Relaxed structures from a DFT study of these cases:
- an O vacancy with added S near the interface of amorphous Al2O3 on amorphous InGaZnO4
- an O vacancy near the interface of amorphous Al2O3 on amorphous InGaZnO4

They can include metastable forms and reference structures, such as a clean host or a free molecule. Learned potentials proposed many of the starting structures, and made any amorphous part.

A periodic cell (Al52Ga20In20O157SZn20), relaxed in r2SCAN:
270
Lattice="11 0 0 0 11 0 0 0 25.6374" pbc="T T T"
O 0.298 9.917 0.246
Ga 8.309 3.744 0.32
O 7.582 9.475 0.253
In 2.58 3.96 0.49
Zn 6.955 0.249 0.709
Zn 3.565 0.558 0.709
O 5.718 7.177 0.671
Ga 5.704 5.294 1.086
O 8.967 5.329 1.099
In 3.592 7.513 1.099
In 9.427 9.1 1.068
O 5.855 3.235 1.187
In 10.948 6.148 1.187
O 1.404 7.72 1.159
O 3.848 5.384 1.336
O 9.102 2.669 1.622
O 3.358 9.82 1.609
O 3.093 2.229 1.653
Zn 0.008 2.905 1.654
O 0.416 0.976 1.751
Zn 1.481 9.655 1.845
O 0.929 4.495 2.204
O 5.828 0.305 2.376
O 8.794 10.612 2.477
Ga 5.806 2.138 2.594
O 9.65 7.549 2.553
O 6.404 5.563 2.877
Zn 8.451 5.82 2.954
Ga 10.365 0.325 3.095
O 4.314 7.707 3.103
Ga 2.848 2.063 3.447
Zn 8.866 2.901 3.518
O 0.4 9.746 3.492
In 4.29 9.903 3.494
O 1.065 6.742 3.744
O 7.173 2.116 3.834
O 4.6 2.717 3.905
Zn 4.981 4.727 3.983
Ga 1.346 4.897 3.992
Ga 10.742 8.002 3.983
In 7.379 10.954 4.149
O 2.93 0.4 4.162
O 9.363 4.577 4.268
Zn 2.886 7.147 4.292
In 6.052 7.343 4.291
O 1.627 3.034 4.364
O 10.105 1.488 4.497
O 6.038 9.408 4.48
O 3.207 5.215 4.605
O 7.94 6.928 5.014
Zn 1.608 10.239 5.006
O 2.972 8.886 5.104
Ga 5.702 2.468 5.523
O 6.172 4.27 5.539
O 8.757 10.115 5.513
Zn 0.114 2.977 5.649
O 10.655 8.173 5.782
O 6.565 0.934 5.95
O 0.846 4.934 5.922
In 8.283 5.019 5.969
O 5.063 6.866 6.126
In 2.78 4.1 6.437
In 9.763 0.591 6.523
O 4.131 2.388 6.617
In 8.661 8.284 6.601
Zn 0.284 6.57 6.736
O 0.829 10.802 6.691
In 3.9 8.361 6.906
O 9.692 2.682 7.019
Zn 2.719 0.972 7.077
O 1.475 2.545 7.153
O 4.144 10.462 7.301
Zn 5.654 5.441 7.368
O 9.401 6.344 7.387
O 1.769 7.734 7.537
In 6.349 10.871 7.678
O 7.41 4.488 7.799
O 7.009 8.854 7.786
Ga 0.786 9.315 7.807
O 4.026 4.558 8.081
O 8.397 0.485 8.171
In 8.056 2.622 8.536
O 10.07 9.128 8.515
Ga 4.38 2.74 8.583
O 6.05 1.926 8.679
In 0.21 3.067 8.77
Zn 8.535 5.561 9.019
O 4.185 8.385 9.027
O 3.292 1.199 9.132
Ga 3.866 10.286 9.202
O 5.909 6.153 9.286
O 1.93 9.793 9.281
O 10.919 1.118 9.446
Zn 2.279 7.737 9.512
O 9.437 3.875 9.619
In 6.279 8.191 9.64
O 1.81 3.905 9.802
O 5.686 10.422 9.828
In 9.304 0.028 10.03
Ga 9.92 8 10.015
Zn 1.583 0.505 10.085
O 0.438 7.03 10.115
O 8.285 7.133 10.18
Ga 4.644 5.28 10.272
O 4.477 3.418 10.435
Zn 6.103 1.326 10.584
O 8.053 1.611 10.623
O 3.131 6.426 10.684
Ga 2.793 2.96 11.143
In 1.215 5.447 11.188
O 9.709 9.41 11.252
O 2.104 1.353 11.685
In 9.192 2.967 11.782
O 0.12 3.644 11.824
O 3.373 9.328 11.803
Zn 7.429 6.336 11.881
O 5.28 5.885 12.003
Ga 4.183 7.485 11.963
O 5.896 8.415 11.954
O 5.155 1.139 12.214
O 7.802 4.494 12.158
Zn 5.047 10.249 12.325
O 2.6 4.122 12.574
O 10.097 1.168 12.783
Ga 9.767 8.91 13.045
Ga 0.922 1.185 13.089
O 8.274 7.706 13.177
O 0.775 5.72 13.26
O 0.548 8.318 13.293
Ga 2.296 9.131 13.32
Al 0.788 3.985 13.412
Zn 4.159 4.901 13.432
O 3.246 7.341 13.51
Ga 5.809 1.933 13.694
O 7.662 2.214 13.782
Al 7.406 4.093 13.847
Ga 6.676 8.384 13.818
O 5.623 3.739 13.889
O 1.51 10.721 13.966
O 6.247 10.153 14.067
O 1.165 2.545 14.29
Al 0.704 6.945 14.444
S 9.654 4.213 14.531
O 9.459 9.928 14.524
In 9.225 1.085 14.774
O 7.257 5.542 14.955
O 3.072 9.201 15.118
O 5.686 7.606 15.25
Al 3.606 7.482 15.342
O 5.266 1.382 15.403
O 4.087 5.672 15.366
O 10.246 7.216 15.373
Al 8.764 6.266 15.73
O 1.918 6.686 15.665
Al 1.916 10.395 15.724
Al 6.169 10.879 15.687
O 3.05 3.387 15.891
Al 5.752 5.702 15.921
Al 9.818 8.888 15.933
Al 1.362 2.504 16.11
O 7.815 0.264 16.228
Al 2.465 5.039 16.199
O 8.218 8.069 16.25
O 2.196 0.977 16.348
O 10.514 1.885 16.334
Al 4.571 2.714 16.444
O 0.405 9.62 16.406
O 0.741 4.225 16.525
Al 9.855 3.552 16.765
O 5.737 4.047 16.765
O 5.548 9.695 16.819
Al 6.585 8.167 16.939
O 8.079 2.763 17.235
O 8.87 5.134 17.155
O 3.889 7.649 17.289
O 6.525 6.367 17.438
Al 7.279 4.282 17.613
O 2.695 10.12 17.7
Al 7.911 1.113 17.789
Al 4.181 9.282 17.849
O 2.616 5.224 17.948
O 4.273 1.883 17.959
Al 0.922 9.535 18.129
Al 2.605 1.006 18.193
O 1.504 2.49 18.18
Al 2.745 6.883 18.417
Al 1.13 4.298 18.515
O 10.243 3.44 18.581
O 1.353 7.906 18.6
O 6.491 0.506 18.661
O 6.837 8.498 18.711
O 10.177 9.043 18.665
O 9.338 0.78 18.778
Al 10.894 1.769 18.83
O 0.851 0.15 18.914
O 0.073 5.705 18.88
Al 7.204 6.758 19.15
O 7.464 4.678 19.337
Al 9.435 5 19.285
Al 10.669 7.385 19.321
O 8.925 6.773 19.425
Al 5.108 1.463 19.497
O 4.58 9.298 19.631
Al 9.485 10.276 19.711
Al 6.405 9.939 19.797
O 3.337 0.817 19.926
O 3.468 6.755 20.017
O 1.844 4.251 20.336
O 5.959 6.359 20.361
O 5.978 2.76 20.476
O 0.436 1.863 20.575
O 7.993 10.196 20.558
Al 0.987 0.14 20.794
Al 6.156 4.589 20.786
Al 4.872 7.734 20.783
O 5.574 0.305 20.904
O 2.067 9.7 20.883
O 9.784 4.658 21.004
O 0.122 7.411 21.042
Al 3.769 10.397 20.992
Al 2.947 5.443 21.065
O 10.438 10.346 21.152
Al 1.327 3.012 21.487
O 6.235 8.74 21.477
O 4.381 4.543 21.636
Al 6.596 1.621 21.832
Al 1.672 8.128 21.804
Al 0.088 5.736 21.863
O 3.655 8.282 22.038
O 1.871 6.266 22.203
Al 7.6 9.598 22.17
O 8.259 2.313 22.27
O 7.184 4.832 22.312
Al 8.852 4.154 22.418
O 2.707 2.426 22.504
O 1.028 0.387 22.608
O 0.507 3.986 22.677
O 3.886 10.916 22.8
Al 4.153 3.346 22.921
Al 10.613 10.204 22.928
O 7.001 0.086 23.047
O 9.062 9.056 23.039
O 5.617 2.372 23.147
O 9.819 5.907 23.15
Al 2.492 0.841 23.34
O 0.76 8.799 23.307
O 5.034 6.432 23.609
Al 6.585 5.748 23.715
Al 4.165 7.909 23.66
Al 9.299 7.437 23.795
Al 5.363 10.823 23.782
Al 8.699 1.693 23.889
O 10.001 0.52 24.224
O 9.32 3.519 24.211
O 7.594 7.144 24.216
O 5.383 9.114 24.281
Al 0.098 3.957 24.35
O 4.069 3.476 24.69
O 2.849 8.046 24.794
O 2.168 0.562 25.008
Al 5.724 2.646 25.034
Al 1.061 8.378 25.04
O 6.701 4.593 25.1
O 7.511 1.948 25.208
O 1 5.167 25.239
Al 6.582 8.21 25.223
O 5.212 0.81 25.265
O 10.271 7.661 25.272
O 0.591 2.595 25.361
Al 0.454 0.758 25.516

A periodic cell (Al52Ga20In20O157SZn20), relaxed in r2SCAN:
270
Lattice="11 0 0 0 11 0 0 0 25.6374" pbc="T T T"
O 0.293 9.913 0.237
Ga 8.297 3.728 0.313
O 7.585 9.472 0.251
In 2.576 3.955 0.485
Zn 6.931 0.24 0.687
Zn 3.564 0.552 0.695
O 5.716 7.172 0.653
Ga 5.703 5.291 1.076
O 8.969 5.314 1.074
In 3.592 7.511 1.09
O 1.403 7.714 1.141
In 9.429 9.097 1.077
O 5.865 3.228 1.178
In 10.949 6.139 1.166
O 3.847 5.381 1.324
O 3.096 2.222 1.637
O 9.083 2.655 1.623
Zn 10.99 2.893 1.648
O 3.366 9.81 1.591
O 0.406 0.967 1.751
Zn 1.488 9.652 1.828
O 0.925 4.48 2.186
O 5.826 0.299 2.352
O 9.668 7.525 2.538
O 8.816 10.576 2.528
Ga 5.821 2.125 2.584
O 6.413 5.56 2.863
Zn 8.459 5.793 2.931
Ga 10.387 0.314 3.125
O 4.34 7.707 3.091
Ga 2.87 2.054 3.433
Zn 8.877 2.865 3.531
O 0.425 9.729 3.481
In 4.321 9.902 3.47
O 1.102 6.727 3.718
O 7.172 2.091 3.842
O 4.619 2.709 3.894
Zn 5 4.721 3.98
Ga 1.355 4.881 3.973
Ga 10.773 7.977 3.959
O 2.955 0.39 4.145
O 9.355 4.561 4.249
In 7.43 10.952 4.207
O 1.642 3.017 4.346
Zn 2.917 7.138 4.292
In 6.082 7.349 4.277
O 10.101 1.465 4.529
O 6.068 9.418 4.469
O 3.219 5.202 4.588
O 7.963 6.936 5.011
Zn 1.634 10.223 4.983
O 3.009 8.882 5.096
Ga 5.732 2.453 5.514
O 6.189 4.259 5.53
Zn 0.118 2.915 5.631
O 8.78 10.135 5.611
O 10.692 8.151 5.753
O 0.838 4.9 5.891
O 6.636 0.958 6.006
In 8.288 5.019 5.952
O 5.086 6.85 6.103
In 2.78 4.08 6.404
O 4.139 2.373 6.585
In 8.702 8.272 6.621
In 9.793 0.549 6.694
Zn 0.305 6.543 6.707
O 0.878 10.786 6.68
In 3.958 8.365 6.891
Zn 2.737 0.946 7.043
O 1.484 2.528 7.139
O 9.703 2.656 7.052
O 4.196 10.46 7.298
Zn 5.66 5.429 7.356
O 9.425 6.31 7.36
O 1.82 7.683 7.502
Ga 0.821 9.256 7.738
In 6.408 10.878 7.732
O 7.417 4.492 7.793
O 7 8.843 7.771
O 4.023 4.549 8.053
O 8.42 0.477 8.36
O 10.1 9.041 8.38
In 8.049 2.633 8.549
Ga 4.368 2.735 8.541
O 6.039 1.936 8.669
In 0.212 3.082 8.745
Zn 8.539 5.585 8.999
O 4.201 8.377 9.019
O 3.29 1.197 9.102
O 1.941 9.774 9.232
Ga 3.875 10.278 9.186
O 5.909 6.14 9.287
O 10.901 1.118 9.399
Zn 2.284 7.728 9.481
O 9.451 3.914 9.617
In 6.285 8.187 9.621
O 1.807 3.926 9.781
Ga 9.915 8.06 9.949
O 5.665 10.435 9.88
Zn 1.576 0.496 10
O 0.426 7.071 10.116
O 8.288 7.164 10.153
Ga 4.635 5.271 10.259
In 9.317 0.259 10.37
O 4.469 3.403 10.415
Zn 6.019 1.428 10.586
O 7.957 1.793 10.688
O 3.117 6.417 10.664
Ga 2.776 2.953 11.11
In 1.198 5.47 11.16
O 9.7 9.429 11.23
O 2.072 1.342 11.621
In 9.176 3.138 11.767
O 0.138 3.65 11.796
O 3.37 9.316 11.778
Zn 7.39 6.402 11.855
Ga 4.165 7.479 11.947
O 5.897 8.388 11.949
O 5.242 5.876 11.996
O 5.109 1.146 12.222
O 7.74 4.569 12.164
Zn 5.067 10.247 12.232
O 10.053 1.131 12.6
O 2.599 4.091 12.565
Ga 0.882 1.162 13.009
Ga 9.763 8.893 13.018
O 0.79 5.71 13.248
O 8.262 7.72 13.175
O 0.538 8.305 13.267
Ga 2.287 9.129 13.291
Al 0.834 3.974 13.377
Zn 4.144 4.899 13.421
O 3.227 7.344 13.496
Ga 5.788 1.929 13.691
O 7.641 2.227 13.775
Al 7.37 4.113 13.845
Ga 6.659 8.397 13.816
O 5.599 3.735 13.893
O 1.47 10.716 13.921
O 6.242 10.167 14.046
O 1.108 2.501 14.24
Al 0.69 6.941 14.426
S 9.638 4.218 14.481
O 9.462 9.949 14.481
In 9.192 1.089 14.721
O 7.232 5.553 14.949
O 3.041 9.207 15.096
O 5.664 7.613 15.239
O 10.224 7.226 15.343
Al 3.582 7.488 15.326
O 5.25 1.384 15.401
O 4.064 5.675 15.352
Al 8.742 6.279 15.706
O 1.895 6.689 15.655
Al 1.88 10.4 15.684
Al 6.153 10.88 15.672
O 3.02 3.382 15.846
Al 5.727 5.713 15.914
Al 9.797 8.904 15.9
Al 1.329 2.493 16.068
O 7.804 0.26 16.204
Al 2.441 5.037 16.174
O 8.197 8.086 16.219
O 2.168 0.974 16.32
O 10.477 1.884 16.272
Al 4.546 2.723 16.423
O 0.38 9.628 16.385
O 0.718 4.215 16.486
Al 9.83 3.55 16.731
O 5.71 4.057 16.756
O 5.528 9.698 16.803
Al 6.569 8.175 16.925
O 8.855 5.135 17.118
O 8.059 2.765 17.205
O 3.869 7.652 17.27
O 6.513 6.376 17.423
Al 7.263 4.286 17.59
O 2.675 10.124 17.685
Al 7.898 1.115 17.763
Al 4.159 9.285 17.832
O 4.245 1.893 17.94
O 2.595 5.217 17.922
Al 0.906 9.537 18.109
Al 2.583 1.006 18.171
O 1.476 2.485 18.153
Al 2.727 6.878 18.395
Al 1.112 4.293 18.495
O 6.474 0.513 18.636
O 10.222 3.436 18.552
O 1.337 7.905 18.574
O 6.829 8.504 18.694
O 10.164 9.044 18.651
O 9.324 0.784 18.756
Al 10.877 1.772 18.829
O 0.832 0.15 18.901
O 0.058 5.7 18.855
Al 7.193 6.763 19.134
O 7.456 4.68 19.314
Al 9.421 4.998 19.269
Al 10.658 7.384 19.301
O 8.914 6.772 19.403
Al 5.091 1.469 19.475
O 4.566 9.298 19.612
Al 9.474 10.28 19.695
Al 6.391 9.943 19.779
O 3.319 0.82 19.905
O 3.454 6.751 19.993
O 1.833 4.246 20.316
O 5.947 6.359 20.342
O 5.968 2.762 20.455
O 7.979 10.202 20.539
O 0.424 1.864 20.565
Al 0.977 0.137 20.78
Al 6.145 4.59 20.771
Al 4.858 7.734 20.765
O 5.558 0.309 20.88
O 2.058 9.697 20.865
O 9.776 4.654 20.986
Al 2.936 5.44 21.046
O 0.115 7.407 21.021
Al 3.757 10.402 20.971
O 10.425 10.348 21.137
Al 1.319 3.011 21.475
O 6.223 8.742 21.454
O 4.369 4.541 21.618
Al 6.586 1.623 21.814
Al 0.077 5.734 21.848
Al 1.664 8.124 21.79
O 3.644 8.273 22.023
Al 7.59 9.597 22.15
O 1.86 6.26 22.185
O 8.25 2.312 22.252
O 7.176 4.833 22.295
Al 8.844 4.153 22.404
O 2.699 2.426 22.493
O 1.022 0.384 22.591
O 0.494 3.982 22.663
O 3.876 10.913 22.781
Al 4.144 3.349 22.91
Al 10.603 10.202 22.915
O 6.987 0.085 23.023
O 9.051 9.054 23.021
O 5.609 2.375 23.129
O 9.806 5.908 23.13
Al 2.484 0.838 23.329
O 0.751 8.796 23.291
O 5.027 6.426 23.588
Al 4.161 7.904 23.646
Al 6.579 5.746 23.703
Al 9.292 7.437 23.784
Al 5.354 10.818 23.761
Al 8.695 1.692 23.872
O 9.994 0.515 24.208
O 9.312 3.514 24.195
O 7.588 7.141 24.204
Al 0.091 3.946 24.339
O 5.383 9.111 24.265
O 4.063 3.473 24.679
O 2.846 8.045 24.779
O 2.16 0.558 24.997
Al 5.72 2.647 25.019
Al 1.056 8.374 25.026
O 6.692 4.586 25.083
O 5.204 0.809 25.241
O 7.506 1.942 25.189
O 0.999 5.157 25.221
Al 6.583 8.21 25.213
O 10.265 7.66 25.259
O 0.575 2.585 25.355
Al 0.446 0.751 25.512

A periodic cell (Al52Ga20In20O157SZn20, charge +1, net moment 1 μB), relaxed in r2SCAN:
270
Lattice="11 0 0 0 11 0 0 0 25.6374" pbc="T T T"
O 7.569 9.481 0.238
O 0.28 9.923 0.239
Ga 8.294 3.751 0.313
In 2.572 3.967 0.488
Zn 6.953 0.257 0.702
Zn 3.553 0.56 0.7
O 5.699 7.184 0.653
Ga 5.694 5.303 1.071
O 8.96 5.336 1.084
In 3.577 7.518 1.09
In 9.412 9.104 1.056
O 5.855 3.243 1.172
In 10.939 6.155 1.175
O 1.391 7.727 1.151
O 3.84 5.388 1.338
O 3.092 2.231 1.646
O 9.094 2.673 1.609
Zn 0 2.913 1.647
O 3.341 9.831 1.609
O 0.411 0.984 1.743
Zn 1.464 9.661 1.836
O 0.923 4.505 2.192
O 5.82 0.313 2.37
O 9.64 7.559 2.544
O 8.775 10.628 2.453
Ga 5.785 2.147 2.577
O 6.397 5.577 2.86
Zn 8.443 5.832 2.935
Ga 10.347 0.334 3.075
O 4.301 7.716 3.092
Ga 2.842 2.069 3.438
Zn 8.85 2.914 3.5
O 0.382 9.757 3.483
In 4.272 9.912 3.492
O 1.047 6.747 3.747
O 7.152 2.139 3.823
O 4.59 2.736 3.892
Zn 4.964 4.744 3.953
Ga 1.334 4.904 3.983
Ga 10.729 8.014 3.976
In 7.36 10.961 4.123
O 2.932 0.42 4.188
O 9.364 4.586 4.248
O 1.616 3.042 4.344
Zn 2.872 7.156 4.278
In 6.045 7.356 4.267
O 10.089 1.498 4.478
O 6.019 9.42 4.482
O 3.196 5.225 4.6
O 7.936 6.94 4.99
Zn 1.591 10.251 4.991
O 2.952 8.895 5.094
Ga 5.725 2.488 5.486
O 6.168 4.299 5.516
O 8.745 10.109 5.474
Zn 0.121 2.969 5.63
O 10.655 8.188 5.783
O 6.583 0.954 5.936
O 0.842 4.929 5.925
In 8.281 5.034 5.94
O 5.062 6.88 6.105
In 2.786 4.113 6.429
In 9.752 0.585 6.477
O 4.156 2.412 6.601
In 8.65 8.287 6.571
Zn 0.279 6.57 6.717
O 0.808 10.806 6.679
In 3.892 8.367 6.885
Zn 2.748 0.977 7.028
O 9.722 2.669 7.017
O 1.5 2.534 7.129
Zn 5.664 5.443 7.319
O 4.147 10.472 7.282
O 9.392 6.355 7.37
O 1.767 7.729 7.525
In 6.349 10.875 7.649
O 7.421 4.47 7.769
O 7.019 8.868 7.774
Ga 0.776 9.307 7.774
O 8.404 0.482 8.14
O 4.042 4.572 8.085
In 8.071 2.612 8.505
Ga 4.406 2.736 8.547
O 10.071 9.139 8.524
O 6.068 1.913 8.656
In 0.219 3.056 8.73
Zn 8.524 5.561 8.987
O 4.189 8.389 9.008
O 3.304 1.212 9.128
O 5.935 6.159 9.236
O 1.933 9.797 9.247
Ga 3.867 10.294 9.179
O 10.9 1.157 9.517
Zn 2.286 7.75 9.496
O 9.442 3.876 9.609
In 6.285 8.194 9.612
O 1.826 3.888 9.772
O 5.682 10.421 9.82
Ga 9.923 7.99 10.005
In 9.299 10.995 9.984
Zn 1.577 0.496 10.052
O 0.449 7.035 10.1
Ga 4.643 5.275 10.181
O 8.292 7.114 10.179
O 4.515 3.409 10.401
Zn 6.109 1.323 10.557
O 8.06 1.601 10.61
O 3.15 6.414 10.656
Ga 2.833 2.913 11.078
In 1.226 5.436 11.131
O 9.699 9.399 11.245
O 2.115 1.328 11.663
In 9.254 2.941 11.707
O 0.158 3.649 11.812
O 3.371 9.307 11.782
O 5.336 5.876 11.933
Zn 7.434 6.33 11.865
Ga 4.21 7.479 11.919
O 5.906 8.424 11.938
O 5.191 1.135 12.206
O 7.996 4.534 12.295
Zn 5.044 10.248 12.28
O 2.668 4.066 12.529
O 10.082 1.173 12.781
Ga 0.917 1.145 13.048
Ga 9.764 8.886 13.029
O 0.891 5.695 13.237
O 8.27 7.688 13.183
Al 0.963 3.954 13.338
O 0.546 8.283 13.264
Ga 2.297 9.102 13.294
Zn 4.172 4.953 13.374
O 3.305 7.31 13.484
Ga 5.808 1.923 13.697
O 5.599 3.737 13.828
Ga 6.673 8.393 13.795
O 7.673 2.263 13.873
Al 7.349 4.074 13.863
O 1.493 10.687 13.942
O 6.241 10.156 14.061
O 1.168 2.503 14.247
Al 0.697 6.917 14.417
O 9.451 9.904 14.511
S 9.81 4.303 14.566
In 9.214 1.035 14.757
O 7.294 5.483 14.979
O 3.069 9.181 15.088
O 5.713 7.574 15.236
Al 3.61 7.469 15.32
O 5.247 1.381 15.397
O 4.087 5.655 15.35
O 10.254 7.215 15.366
O 1.919 6.687 15.635
Al 1.912 10.376 15.704
Al 6.148 10.87 15.684
Al 8.775 6.277 15.757
O 3.008 3.382 15.874
Al 5.751 5.695 15.909
Al 9.822 8.88 15.928
Al 1.322 2.484 16.062
O 7.797 0.255 16.221
Al 2.45 5.042 16.153
O 2.161 0.967 16.328
O 10.467 1.884 16.294
O 0.645 4.223 16.344
O 8.229 8.051 16.265
Al 4.535 2.712 16.433
O 0.398 9.62 16.394
O 5.714 4.036 16.745
Al 9.78 3.502 16.811
O 5.532 9.67 16.798
Al 6.585 8.156 16.931
O 8.053 2.763 17.243
O 8.863 5.115 17.157
O 3.874 7.624 17.271
O 6.527 6.343 17.43
Al 7.245 4.294 17.615
O 2.687 10.109 17.67
Al 7.885 1.102 17.784
Al 4.167 9.261 17.836
O 4.238 1.887 17.947
O 2.527 5.205 17.905
O 1.462 2.523 18.118
Al 0.915 9.534 18.117
Al 2.577 1.004 18.171
Al 2.717 6.865 18.394
O 6.459 0.5 18.639
O 10.235 3.436 18.587
Al 1.118 4.288 18.614
O 1.334 7.898 18.577
O 6.816 8.489 18.699
O 10.171 9.05 18.656
O 9.325 0.779 18.762
Al 10.878 1.762 18.831
O 0.854 0.166 18.884
O 0.054 5.696 18.884
Al 7.188 6.758 19.154
O 7.454 4.677 19.338
Al 9.409 5.005 19.293
Al 10.656 7.388 19.315
O 8.911 6.778 19.41
Al 5.081 1.462 19.487
O 4.556 9.288 19.615
Al 9.465 10.274 19.703
Al 6.38 9.931 19.791
O 3.306 0.818 19.909
O 3.449 6.728 19.987
O 1.849 4.233 20.346
O 5.937 6.351 20.35
O 5.961 2.756 20.461
O 7.971 10.198 20.543
O 0.443 1.872 20.553
Al 0.986 0.143 20.779
Al 6.136 4.584 20.789
Al 4.849 7.727 20.768
O 5.546 0.301 20.883
O 2.051 9.695 20.86
O 9.771 4.659 21.003
O 0.105 7.414 21.033
Al 3.752 10.397 20.978
Al 2.939 5.446 21.077
O 10.428 10.362 21.132
O 6.216 8.738 21.45
Al 1.317 3 21.509
O 4.368 4.54 21.634
Al 6.581 1.617 21.825
Al 1.654 8.133 21.799
Al 0.067 5.743 21.869
O 3.632 8.269 22.019
O 1.85 6.267 22.195
Al 7.58 9.596 22.157
O 8.244 2.315 22.261
O 7.168 4.835 22.304
Al 8.834 4.156 22.418
O 2.701 2.425 22.509
O 1.021 0.4 22.586
O 0.492 3.991 22.673
O 3.87 10.909 22.785
Al 4.144 3.348 22.926
Al 10.599 10.215 22.914
O 6.975 0.084 23.024
O 9.049 9.063 23.018
O 5.604 2.371 23.138
O 9.796 5.914 23.143
Al 2.483 0.835 23.336
O 0.748 8.813 23.294
O 5.015 6.431 23.587
Al 4.148 7.908 23.648
Al 6.57 5.756 23.706
Al 9.281 7.447 23.787
Al 5.346 10.823 23.774
Al 8.694 1.703 23.882
O 9.994 0.527 24.207
O 9.309 3.523 24.202
O 7.575 7.156 24.199
Al 0.088 3.96 24.35
O 5.367 9.114 24.262
O 4.063 3.481 24.69
O 2.833 8.051 24.782
O 2.155 0.555 25
Al 5.715 2.645 25.027
Al 1.046 8.387 25.031
O 6.694 4.603 25.088
O 7.501 1.949 25.195
O 0.992 5.172 25.229
Al 6.566 8.219 25.212
O 5.2 0.811 25.256
O 10.259 7.668 25.258
O 0.583 2.597 25.354
Al 0.443 0.762 25.51
